Na2IrBr5 (P4/mmm)

This crystal was modelled from Cs2RhCl5 (P4/mmm; itself a constructed crystal) by replacing Cl by Br, then replacing Rh by Ir, then replacing Cs by Na.

How was it computed?
The geometry is from r2SCAN (VASP, 450 eV cutoff) under symmetry constraints. Values from PBEsol (VASP) and the machine-learned potential MACE-MPA-0 follow a separate relaxation.

Computing times, on virtual CPUs of a shared Intel Xeon server
Method | k-points | One run
r2SCAN (VASP) | 6×6×9 | 4 min on 2 CPUs
PBEsol (VASP) | 6×6×9 | 97 s on 2 CPUs
HSE06 (VASP) | 6×6×8 | 21 min on 16 CPUs
HSE12s (VASP) | 3×3×5 | 6.2 min on 16 CPUs
MACE-MPA-0 | n/a | under 1 s on 1 CPU
One run is the wall time to compute the 8-atom cell from scratch, at fixed geometry with those k-points, plus any analysis of its bands, orbitals and charges, which differs between methods. HSE06 (VASP) takes its exact exchange from every second k-point along each axis.

A machine-learned potential finds that this structure, once disturbed, distorts and gains at least 137 meV per atom. The formation energy's elemental references include the Br2 molecule. The density of states is a broadened average over interpolated bands, and can be 20% or more from the value at the Fermi level itself. A review of the runs doubts the density of states from r2SCAN (VASP), as a missing or small moment may come from starting with too little spin, or none.

Where are the atoms?
data_Na2IrBr5
_symmetry_space_group_name_H-M 'P4/mmm'
_symmetry_Int_Tables_number 123
_cell_length_a 7.12
_cell_length_b 7.12
_cell_length_c 4.979
_cell_angle_alpha 90
_cell_angle_beta 90
_cell_angle_gamma 90
loop_
_atom_site_label
_atom_site_fract_x
_atom_site_fract_y
_atom_site_fract_z
Br1 0 0 0.5
Br2 0.2473 0.2473 0
Ir1 0 0 0
Na1 0 0.5 0.5

What is known of its stability?
At 0 K, MACE-MPA-0 finds it unstable against strain.

What does the calculation predict?
Formation energy (eV/atom): r2SCAN gives −0.996, PBEsol gives −0.866, MACE-MPA-0 gives −0.921
Volume per atom (Å³): r2SCAN gives 31.55, PBEsol gives 30.40, MACE-MPA-0 gives 32.40
Density of states at E_F (states/eV per atom): r2SCAN gives 0.43, PBEsol gives 0.55

It has no band gap in r2SCAN, and the states at the Fermi level are mainly Ir d and Br p. r2SCAN-L in the program VASP has no result, as it failed a test of convergence.